Relaxed structures from a DFT study of gaseous SiI4; name: silicon tetraiodide

They can include metastable forms and fragments. An ion may have rearranged or come apart. Learned potentials proposed many of the starting structures.

The neutral form of SiI4 (4 I and 1 Si atoms, singlet), relaxed in ωB97X-D3(BJ):
5
pbc="F F F"
Si 0 0 0
I -1.593 -1.064 -1.445
I 2.158 0 -1.048
I -0.686 2.26 0.418
I 0.121 -1.197 2.076

The cation of SiI4 (4 I and 1 Si atoms, charge +1, doublet), relaxed in ωB97X-D3(BJ):
5
pbc="F F F"
Si 0.217 -0.115 0.098
I -1.689 -0.635 -1.358
I 2.264 -0.027 -1.046
I -0.958 2.04 0.162
I 0.166 -1.263 2.144

The anion of SiI4 (4 I and 1 Si atoms, charge -1, doublet), relaxed in ωB97X-D3(BJ):
5
pbc="F F F"
Si -0.061 0.113 0.251
I -1.581 -1.039 -1.351
I 2.133 0.029 -0.926
I -0.75 2.636 -0.075
I 0.258 -1.739 2.101
